Relaxed crystal structures

VF3 (P6/mmm), relaxed in r2SCAN:
{"group": "P6/mmm", "cell": {"a": 7.467, "c": 3.854}, "sites": [["V", "3f", 0.5, 0, 0], ["F", "3g", 0.5, 0, 0.5], ["F", "6l", 0.2104, 0.4208, 0]]}

VF3 (Pm-3m), relaxed in r2SCAN:
{"group": "Pm-3m", "cell": {"a": 3.845}, "sites": [["V", "1a", 0, 0, 0], ["F", "3d", 0.5, 0, 0]]}

VF3 (P42/mnm), relaxed in r2SCAN:
{"group": "P4_2/mnm", "cell": {"a": 4.733, "c": 8.782}, "sites": [["V", "4e", 0, 0, 0.3287], ["F", "4f", 0.3141, 0.3141, 0], ["F", "8j", 0.2865, 0.2865, 0.3246]]}

VF3 (Imma), relaxed in r2SCAN:
{"group": "Imma", "cell": {"a": 11.414, "b": 7.464, "c": 5.42}, "sites": [["V", "8f", 0.1329, 0, 0], ["F", "8g", 0.25, 0.0458, 0.25], ["F", "8h", 0, 0.0457, 0.2176], ["F", "8i", 0.1341, 0.25, 0.9102]]}

VF3 (C2/c), relaxed in r2SCAN:
{"group": "I2/a", "cell": {"a": 7.491, "b": 5.402, "c": 11.483, "beta": 89.89}, "sites": [["V", "8f", -0.0021, -0.0002, 0.1321], ["F", "8f", 0.0407, 0.2493, 0.2545], ["F", "8f", 0.04, 0.2211, 0.0055], ["F", "8f", 0.2488, 0.9207, 0.1332]]}

VF3 (P21/c), relaxed in r2SCAN:
{"group": "P2_1/n", "cell": {"a": 4.732, "b": 4.72, "c": 8.869, "beta": 90.92}, "sites": [["V", "4e", 0.0048, 0.0015, 0.3291], ["F", "4e", 0.3131, 0.3188, 0.005], ["F", "4e", 0.2703, 0.303, 0.3247], ["F", "4e", 0.7214, 0.706, 0.3188]]}

VF3 (Fd-3m), relaxed in r2SCAN:
{"group": "Fd-3m", "origin": 2, "cell": {"a": 10.353}, "sites": [["V", "16c", 0, 0, 0], ["F", "48f", 0.3122, 0.125, 0.125]]}

VF3 (Im-3), relaxed in r2SCAN:
{"group": "Im-3", "cell": {"a": 7.46}, "sites": [["V", "8c", 0.25, 0.25, 0.25], ["F", "24g", 0, 0.2945, 0.1961]]}
